Relaxed structures from a DFT study of the aqueous half-reaction [IrCl5(H2O)]⁻ + e⁻ ⇌ [IrCl5(H2O)]²⁻

They can include metastable forms and fragments. Learned potentials proposed many of the starting structures.

A dissolved species (5 Cl, 2 H, 1 Ir and 1 O atoms, charge -1, doublet), relaxed in B3LYP-D4 in a continuum of water:
9
pbc="F F F"
Ir 0.16 0.413 0.363
Cl -1.452 1.969 -0.327
Cl 1.185 2.009 1.731
Cl 1.721 -1.228 0.977
Cl -1.239 -0.265 2.116
Cl 1.506 1.007 -1.465
O -0.8 -1.047 -0.883
H -0.593 -0.908 -1.826
H -0.486 -1.949 -0.684

A dissolved species (5 Cl, 2 H, 1 Ir and 1 O atoms, charge -1, doublet), relaxed in B3LYP-D4 in a continuum of water:
9
pbc="F F F"
Ir -0.06 -0.531 -0.204
Cl -1.196 -0.817 1.83
Cl 1.111 -0.131 -2.195
Cl -1.976 0.445 -1.142
Cl -0.694 -2.658 -0.941
Cl 1.889 -1.396 0.768
O 0.539 1.417 0.469
H 0.332 1.547 1.413
H 0.054 2.124 0.002

A dissolved species (5 Cl, 2 H, 1 Ir and 1 O atoms, charge -1, doublet), relaxed in B3LYP-D4 in a continuum of water:
9
pbc="F F F"
Ir 0.519 0.302 -0.053
Cl -0.633 2.251 -0.815
Cl -0.128 0.789 2.141
Cl 1.53 -1.73 0.702
Cl 2.487 1.439 0.113
Cl 0.889 -0.349 -2.259
O -1.306 -0.767 -0.209
H -1.275 -1.637 0.231
H -2.083 -0.298 0.149

A dissolved species (5 Cl, 2 H, 1 Ir and 1 O atoms, charge -1, doublet), relaxed in B3LYP-D4 in a continuum of water:
9
pbc="F F F"
Ir 0.563 0.215 -0.031
Cl 2.676 0.935 -0.488
Cl -0.318 2.427 -0.23
Cl 0.781 0.505 2.271
Cl 0.046 -0.186 -2.274
Cl 1.298 -2.05 0.195
O -1.402 -0.458 0.401
H -1.538 -1.408 0.228
H -2.107 0.021 -0.073

A dissolved species with 12 outer waters (5 Cl, 26 H, 1 Ir and 13 O atoms, charge -1, doublet), relaxed in B3LYP-D4 in a continuum of water:
45
pbc="F F F"
Ir -2.762 -0.259 -0.272
Cl -3.038 0.519 1.947
Cl -2.378 -0.938 -2.49
Cl -3.804 1.704 -1.087
Cl -4.779 -1.363 -0.208
Cl -1.649 -2.204 0.58
O -0.949 0.686 -0.337
H -0.323 0.518 0.447
H -0.908 1.698 -0.564
O -1.632 3.58 1.813
H -0.724 3.385 2.141
H -2.105 2.732 1.892
O 1.173 -2.459 -1.004
H 0.326 -2.368 -0.525
H 1.05 -3.257 -1.577
O 1.014 2.922 2.37
H 0.973 1.947 2.186
H 1.461 3.015 3.224
O 3.115 1.225 -1.146
H 3.859 1.334 -1.756
H 2.387 0.799 -1.677
O 0.716 0.343 1.634
H 0.322 -0.179 2.374
H 1.519 -0.155 1.323
O 0.553 -4.568 -2.638
H -0.422 -4.506 -2.484
H 0.803 -5.449 -2.318
O -0.711 3.176 -0.774
H -1.12 3.481 0.071
H 0.259 3.342 -0.647
O -0.648 -0.886 3.681
H -0.587 -1.854 3.653
H -1.502 -0.683 3.253
O 1.941 3.556 -0.192
H 1.775 3.395 0.762
H 2.405 2.748 -0.514
O 2.881 -0.937 0.615
H 2.415 -1.575 0.033
H 3.134 -0.201 0.013
O -2.138 -4.159 -2.122
H -2.237 -3.209 -2.332
H -2.18 -4.17 -1.151
O 1.068 -0.05 -2.348
H 1.166 -0.958 -1.972
H 0.282 0.284 -1.877

A dissolved species with 12 outer waters (5 Cl, 26 H, 1 Ir and 13 O atoms, charge -1, doublet), relaxed in B3LYP-D4 in a continuum of water:
45
pbc="F F F"
Ir 2.648 -0.847 -0.2
Cl 1.8 -2.921 0.642
Cl 3.455 1.238 -1.057
Cl 1.979 -1.453 -2.345
Cl 4.751 -1.751 -0.419
Cl 3.011 -0.1 1.977
O 0.716 -0.089 0.041
H 0.587 0.648 0.714
H 0.216 0.211 -0.788
O -1.195 -2.818 -0.762
H -0.261 -2.817 -0.477
H -1.657 -2.234 -0.102
O -1.632 -1.505 -3.123
H -1.033 -1.849 -3.803
H -1.441 -2.046 -2.315
O 1.885 3.524 0.638
H 1.196 2.979 1.087
H 2.455 2.858 0.206
O -2.277 1.403 0.232
H -1.826 1.286 -0.64
H -3.073 1.928 0.061
O -2.396 -1.263 1.117
H -1.698 -1.368 1.8
H -2.379 -0.316 0.854
O -0.089 0.624 4.109
H -0.085 -0.294 3.747
H 0.752 0.714 4.582
O 0.667 4.564 -1.587
H -0.279 4.654 -1.394
H 1.07 4.232 -0.743
O -0.744 0.772 -1.925
H -1.041 0.005 -2.477
H -0.133 1.331 -2.473
O 1.126 2.318 -3.118
H 0.954 3.162 -2.631
H 1.884 1.925 -2.646
O -2.171 -5.4 -0.584
H -2.684 -5.442 0.236
H -1.832 -4.474 -0.619
O 0.011 1.834 1.679
H -0.043 1.464 2.597
H -0.903 1.832 1.311
O -0.278 -1.823 2.883
H 0.434 -2.102 2.27
H -0.445 -2.597 3.444
